Relaxed structures: P63mc BeO(10-10) on R-3 MgPdF6(11-20)

3 cells of BeO(10-10) on 1 of MgPdF6(11-20), with [1-213] along [1-10-1]; the film is strained by +4.3% and +3.2% in the plane and −1.6% along its normal. The learned potential PET-MAD placed the film on the substrate, for up to three pairs of terminations. DFT then relaxed up to 6 Å on each side of the interface, with the rest of the substrate held and the rest of the film rigid, and the same atoms of each slab alone.

The interface (42 Be, 48 F, 8 Mg, 42 O and 8 Pd atoms), relaxed in r2SCAN+rVV10:
148
Lattice="5.3086 0 0 0.8612 7.1449 0 0 0 50.4" pbc="T T F"
F 3.675 0.382 7.017
F 1.109 0.431 7.642
F 3.371 5.283 7.955
Pd 3.541 7.136 8.532
Mg 2.971 3.752 8.995
F 2.865 1.853 9.073
F 1.205 4.134 9.533
F 5.167 6.644 9.508
F 2.526 6.647 10.149
F 5.427 1.866 10.405
F 4.04 4.169 10.486
Mg 0.871 7.139 11.098
Pd 5.712 3.584 11.204
F 2.094 3.032 11.905
F 0.697 5.326 11.928
F 3.633 0.547 12.029
F 1.02 0.535 12.734
F 4.824 3.013 12.782
F 3.306 5.388 12.84
Pd 2.654 0 13.588
Mg 3.085 3.572 13.588
F 2.876 1.754 14.323
F 5.162 6.611 14.408
F 1.403 4.12 14.461
F 2.543 6.597 15.144
F 4.093 4.106 15.197
F 5.517 1.818 15.281
Mg 0 0 16.017
Pd 0.431 3.572 16.017
F 2.077 3.039 16.837
F 0.653 5.327 16.753
F 3.627 0.548 16.891
F 1.008 0.534 17.626
F 4.766 3.025 17.573
F 3.294 5.391 17.711
Pd 2.654 0 18.447
Mg 3.085 3.572 18.447
F 2.876 1.754 19.182
F 1.403 4.12 19.32
F 5.162 6.611 19.267
F 2.543 6.597 20.003
F 5.517 1.818 20.14
F 4.093 4.106 20.056
Mg 0 0 20.876
Pd 0.431 3.572 20.876
F 5.946 5.324 21.613
F 3.58 0.548 21.676
F 2.066 3.049 21.722
F 4.758 3.031 22.429
F 0.973 0.553 22.534
F 3.236 5.397 22.553
Pd 3.523 7.144 23.267
Mg 3.085 3.59 23.37
F 2.937 1.725 24.041
F 5.194 6.551 24.013
F 1.369 4.039 24.245
F 4.07 4.132 24.971
F 2.688 6.624 24.955
F 5.425 1.743 25.343
Mg 0.923 7.014 25.507
Pd 5.728 3.588 25.867
F 5.952 5.413 26.482
F 1.995 3.003 26.679
F 4.763 3.196 27.482
Be 5.298 3.534 29.029
O 5.151 6.751 29.038
O 2.814 1.982 29.114
O 1.315 4.367 29.106
Be 1.528 1.194 29.29
Be 3.865 5.945 29.253
Be 2.553 3.495 29.649
Be 4.053 1.101 29.659
O 5.507 1.992 29.69
O 4.006 4.406 29.682
Be 1.064 5.85 29.654
O 2.535 6.772 29.664
O 3.58 0.804 31.305
Be 0.66 2.323 31.285
O 2.092 3.197 31.311
Be 4.499 4.674 31.278
O 5.92 5.582 31.299
Be 3.015 7.067 31.314
O 0.931 0.816 31.997
Be 3.3 2.294 32.012
O 4.751 3.197 31.998
Be 1.817 4.675 32.011
O 3.272 5.58 31.997
Be 5.647 7.056 32.016
Be 1.399 1.109 33.553
O 2.841 2.007 33.572
Be 5.226 3.49 33.553
O 1.359 4.388 33.572
Be 3.743 5.872 33.553
O 5.185 6.77 33.572
Be 4.055 1.107 34.315
O 5.494 2.008 34.297
Be 2.572 3.488 34.315
O 4.011 4.39 34.297
Be 1.09 5.87 34.315
O 2.529 6.771 34.297
Be 0.658 2.299 35.845
Be 4.484 4.681 35.845
Be 3.002 7.063 35.845
O 3.582 0.816 35.863
O 2.1 3.197 35.863
O 5.926 5.579 35.863
O 0.926 0.817 36.589
Be 3.313 2.297 36.607
O 4.753 3.199 36.589
Be 1.831 4.679 36.607
O 3.27 5.581 36.589
Be 5.657 7.061 36.607
Be 1.399 1.109 38.137
Be 5.226 3.49 38.137
Be 3.743 5.872 38.137
O 2.841 2.007 38.155
O 1.359 4.388 38.155
O 5.185 6.77 38.155
Be 4.055 1.107 38.898
O 5.494 2.008 38.88
Be 2.572 3.488 38.898
O 4.011 4.39 38.88
Be 1.09 5.87 38.898
O 2.529 6.771 38.88
Be 0.642 2.291 40.436
Be 4.469 4.672 40.436
Be 2.986 7.054 40.436
O 3.577 0.813 40.453
O 2.095 3.195 40.453
O 5.921 5.577 40.453
O 0.917 0.81 41.145
Be 3.321 2.305 41.142
O 4.743 3.191 41.145
Be 1.838 4.687 41.142
O 3.261 5.573 41.145
Be 5.664 7.069 41.142
Be 1.372 1.09 42.799
O 2.836 2.006 42.773
Be 5.198 3.472 42.799
O 1.354 4.387 42.773
Be 3.715 5.854 42.799
O 5.18 6.769 42.773
Be 4.171 1.184 43.188
Be 2.689 3.566 43.188
Be 1.206 5.948 43.188
O 5.452 1.978 43.373
O 3.97 4.36 43.373
O 2.487 6.741 43.373

The slab of R-3 MgPdF6(11-20) alone (48 F, 8 Mg and 8 Pd atoms), relaxed in r2SCAN+rVV10:
64
Lattice="5.3086 0 0 0.8612 7.1449 0 0 0 33.6" pbc="T T F"
F 3.675 0.382 6.583
F 1.109 0.431 7.208
F 3.371 5.283 7.521
Pd 3.541 7.136 8.098
F 2.865 1.853 8.639
Mg 2.971 3.752 8.562
F 1.205 4.134 9.099
F 5.167 6.644 9.074
F 2.526 6.647 9.716
F 5.427 1.866 9.971
F 4.04 4.169 10.052
Mg 0.871 7.139 10.665
Pd 5.712 3.584 10.77
F 2.094 3.032 11.471
F 0.697 5.326 11.495
F 3.633 0.547 11.596
F 1.02 0.535 12.3
F 4.824 3.013 12.348
F 3.306 5.388 12.406
Pd 2.654 0 13.154
Mg 3.085 3.572 13.154
F 2.876 1.754 13.889
F 1.403 4.12 14.027
F 5.162 6.611 13.974
F 2.543 6.597 14.71
F 5.517 1.818 14.848
F 4.093 4.106 14.763
Mg 0 0 15.583
Pd 0.431 3.572 15.583
F 0.653 5.327 16.319
F 2.077 3.039 16.404
F 3.627 0.548 16.457
F 4.766 3.025 17.139
F 1.008 0.534 17.192
F 3.294 5.391 17.277
Pd 2.654 0 18.013
Mg 3.085 3.572 18.013
F 2.876 1.754 18.748
F 5.162 6.611 18.833
F 1.403 4.12 18.886
F 4.093 4.106 19.622
F 2.543 6.597 19.569
F 5.517 1.818 19.707
Mg 0 0 20.442
Pd 0.431 3.572 20.442
F 3.58 0.554 21.249
F 0.642 5.327 21.175
F 2.064 3.047 21.288
F 4.751 3.03 21.988
F 1.001 0.542 22.098
F 3.266 5.402 22.094
Pd 3.541 7.141 22.823
Mg 3.064 3.6 22.95
F 2.947 1.715 23.605
F 5.205 6.573 23.565
F 1.399 4.082 23.833
F 4.079 4.102 24.516
F 2.711 6.604 24.473
F 5.494 1.733 24.907
Mg 0.955 6.999 25.078
Pd 5.714 3.579 25.462
F 5.905 5.422 26.067
F 1.985 3.091 26.314
F 4.75 3.146 26.988

The strained slab of P63mc BeO(10-10) alone (42 Be and 42 O atoms), relaxed in r2SCAN+rVV10:
84
Lattice="5.3086 0 0 0.8612 7.1449 0 0 0 28" pbc="T T F"
O 2.786 1.979 6.845
O 1.303 4.361 6.845
O 5.13 6.742 6.845
Be 1.508 1.184 7.022
Be 5.334 3.566 7.022
Be 3.851 5.948 7.022
Be 4.014 1.091 7.413
O 5.482 2.006 7.442
Be 2.531 3.473 7.412
O 4 4.388 7.442
Be 1.049 5.855 7.412
O 2.518 6.769 7.442
O 3.561 0.811 9.079
Be 0.656 2.307 9.076
O 2.078 3.193 9.079
Be 4.482 4.688 9.076
O 5.904 5.574 9.079
Be 3 7.07 9.076
O 0.913 0.815 9.769
Be 3.281 2.29 9.785
O 4.739 3.196 9.769
Be 1.799 4.671 9.785
O 3.257 5.578 9.769
Be 5.625 7.053 9.785
Be 1.385 1.108 11.327
O 2.826 2.006 11.345
Be 5.211 3.49 11.327
O 1.344 4.388 11.345
Be 3.728 5.871 11.327
O 5.17 6.769 11.345
Be 4.04 1.106 12.089
O 5.479 2.008 12.071
Be 2.558 3.488 12.089
O 3.997 4.389 12.071
Be 1.075 5.87 12.089
O 2.514 6.771 12.071
O 3.567 0.815 13.637
Be 0.643 2.299 13.619
O 2.085 3.197 13.637
Be 4.47 4.681 13.619
O 5.911 5.579 13.637
Be 2.987 7.062 13.619
O 0.912 0.817 14.362
Be 3.299 2.297 14.38
O 4.738 3.199 14.362
Be 1.816 4.679 14.38
O 3.255 5.58 14.362
Be 5.642 7.06 14.38
Be 1.385 1.108 15.91
O 2.826 2.006 15.928
Be 5.211 3.49 15.91
O 1.344 4.388 15.928
Be 3.728 5.871 15.91
O 5.17 6.769 15.928
Be 4.04 1.106 16.672
O 5.479 2.008 16.654
Be 2.558 3.488 16.672
O 3.997 4.389 16.654
Be 1.075 5.87 16.672
O 2.514 6.771 16.654
O 3.563 0.813 18.227
Be 0.628 2.29 18.209
O 2.08 3.195 18.227
Be 4.454 4.672 18.209
O 5.906 5.576 18.227
Be 2.971 7.054 18.209
O 0.903 0.809 18.919
Be 3.306 2.305 18.915
O 4.729 3.191 18.919
Be 1.823 4.687 18.915
O 3.246 5.573 18.919
Be 5.65 7.069 18.915
O 2.821 2.005 20.547
O 1.339 4.387 20.547
O 5.165 6.769 20.547
Be 1.357 1.09 20.572
Be 5.183 3.472 20.572
Be 3.701 5.853 20.572
Be 4.156 1.184 20.962
Be 2.674 3.566 20.962
Be 1.191 5.947 20.962
O 5.437 1.978 21.146
O 3.955 4.359 21.146
O 2.472 6.741 21.146
